Relaxed structures from a DFT study of the reaction SiH3CH3(g) + H* → SiH2CH3* + H2(g) (exchange with a surface group; the two bonds swap partners) at a surface Si atom on H-covered Si(001)-2×1

They can include metastable forms, forms that only their symmetry keeps from distorting, and reference structures, such as a clean host or a free molecule. Many lattices were held, and may come from another functional. Learned potentials proposed many of the starting structures, and made any amorphous part.

A slab (1 C, 52 H and 113 Si atoms), relaxed in r2SCAN+rVV10 with the first 64 atoms held:
166
Lattice="15.3748 0 0 0 15.3748 0 0 0 27.5" pbc="T T F"
H 1.922 0.789 6
H 5.766 0.789 6
H 9.609 0.789 6
H 13.453 0.789 6
H 1.922 3.055 6
H 5.766 3.055 6
H 9.609 3.055 6
H 13.453 3.055 6
H 1.922 4.633 6
H 5.766 4.633 6
H 9.609 4.633 6
H 13.453 4.633 6
H 1.922 6.899 6
H 5.766 6.899 6
H 9.609 6.899 6
H 13.453 6.899 6
H 1.922 8.476 6
H 5.766 8.476 6
H 9.609 8.476 6
H 13.453 8.476 6
H 1.922 10.742 6
H 5.766 10.742 6
H 9.609 10.742 6
H 13.453 10.742 6
H 1.922 12.32 6
H 5.766 12.32 6
H 9.609 12.32 6
H 13.453 12.32 6
H 1.922 14.586 6
H 5.766 14.586 6
H 9.609 14.586 6
H 13.453 14.586 6
Si 1.922 1.922 6.968
Si 5.766 1.922 6.968
Si 9.609 1.922 6.968
Si 13.453 1.922 6.968
Si 1.922 5.766 6.968
Si 5.766 5.766 6.968
Si 9.609 5.766 6.968
Si 13.453 5.766 6.968
Si 1.922 9.609 6.968
Si 5.766 9.609 6.968
Si 9.609 9.609 6.968
Si 13.453 9.609 6.968
Si 1.922 13.453 6.968
Si 5.766 13.453 6.968
Si 9.609 13.453 6.968
Si 13.453 13.453 6.968
Si 0 1.922 8.327
Si 3.844 1.922 8.327
Si 7.687 1.922 8.327
Si 11.531 1.922 8.327
Si 0 5.766 8.327
Si 3.844 5.766 8.327
Si 7.687 5.766 8.327
Si 11.531 5.766 8.327
Si 0 9.609 8.327
Si 3.844 9.609 8.327
Si 7.687 9.609 8.327
Si 11.531 9.609 8.327
Si 0 13.453 8.327
Si 3.844 13.453 8.327
Si 7.687 13.453 8.327
Si 11.531 13.453 8.327
Si 3.876 0 9.682
Si 7.654 0 9.682
Si 11.565 0 9.682
Si 15.342 0 9.683
Si 3.877 3.844 9.682
Si 7.655 3.843 9.682
Si 11.567 3.842 9.679
Si 15.342 3.844 9.684
Si 3.876 7.688 9.683
Si 7.654 7.688 9.682
Si 11.565 7.689 9.682
Si 15.342 7.687 9.684
Si 3.876 11.531 9.682
Si 7.655 11.531 9.683
Si 11.563 11.53 9.683
Si 15.341 11.531 9.684
Si 9.614 3.839 10.947
Si 1.922 0 10.955
Si 9.61 0.001 10.953
Si 1.923 3.845 10.956
Si 1.922 7.687 10.956
Si 9.61 7.688 10.952
Si 1.921 11.53 10.956
Si 9.609 11.529 10.956
Si 5.764 0.001 11.122
Si 13.453 0 11.123
Si 5.765 3.844 11.122
Si 13.452 3.845 11.124
Si 5.764 7.688 11.123
Si 13.452 7.687 11.124
Si 5.765 11.53 11.123
Si 13.451 11.53 11.124
Si 1.922 1.922 12.268
Si 9.61 1.922 12.268
Si 1.924 5.766 12.272
Si 9.618 5.761 12.254
Si 1.92 9.609 12.27
Si 9.604 9.607 12.272
Si 1.922 13.452 12.269
Si 9.611 13.454 12.264
Si 5.765 1.922 12.523
Si 13.452 1.922 12.524
Si 5.766 5.766 12.521
Si 13.449 5.767 12.528
Si 5.764 9.609 12.525
Si 13.446 9.607 12.527
Si 5.764 13.453 12.521
Si 13.452 13.453 12.523
Si 7.809 5.771 13.734
Si 0.11 1.922 13.761
Si 3.734 1.922 13.762
Si 7.796 1.925 13.761
Si 11.42 1.923 13.763
Si 0.109 5.764 13.762
Si 3.738 5.766 13.767
Si 11.414 5.768 13.765
Si 0.106 9.609 13.762
Si 3.733 9.608 13.765
Si 7.793 9.601 13.767
Si 11.412 9.604 13.768
Si 0.109 13.453 13.762
Si 3.734 13.453 13.763
Si 7.797 13.457 13.752
Si 11.421 13.454 13.76
Si 0.717 0 14.979
Si 3.124 0 14.979
Si 8.403 0.001 14.977
Si 10.811 0 14.979
Si 0.719 3.843 14.98
Si 3.127 3.843 14.983
Si 10.806 3.844 14.979
Si 8.4 3.853 14.97
Si 0.714 7.687 14.98
Si 3.121 7.687 14.983
Si 8.376 7.676 15.002
Si 10.789 7.685 14.991
Si 0.715 11.531 14.98
Si 3.123 11.531 14.98
Si 8.402 11.536 14.97
Si 10.809 11.532 14.977
H 0.183 0 16.373
H 3.658 0 16.373
H 11.344 0 16.373
H 0.183 3.842 16.374
H 3.661 3.841 16.377
H 11.338 3.845 16.374
H 7.863 3.86 16.363
H 0.181 7.686 16.374
H 3.646 7.691 16.381
H 11.334 7.683 16.381
H 0.183 11.531 16.374
H 3.658 11.532 16.375
H 11.337 11.533 16.373
H 7.874 11.569 16.365
H 7.867 15.369 16.37
H 5.821 9.477 16.834
H 6.221 6.426 16.85
Si 7.264 7.471 17.063
C 6.449 9.059 17.627
H 7.19 9.812 17.901
H 8.199 6.959 18.101
H 5.813 8.869 18.497
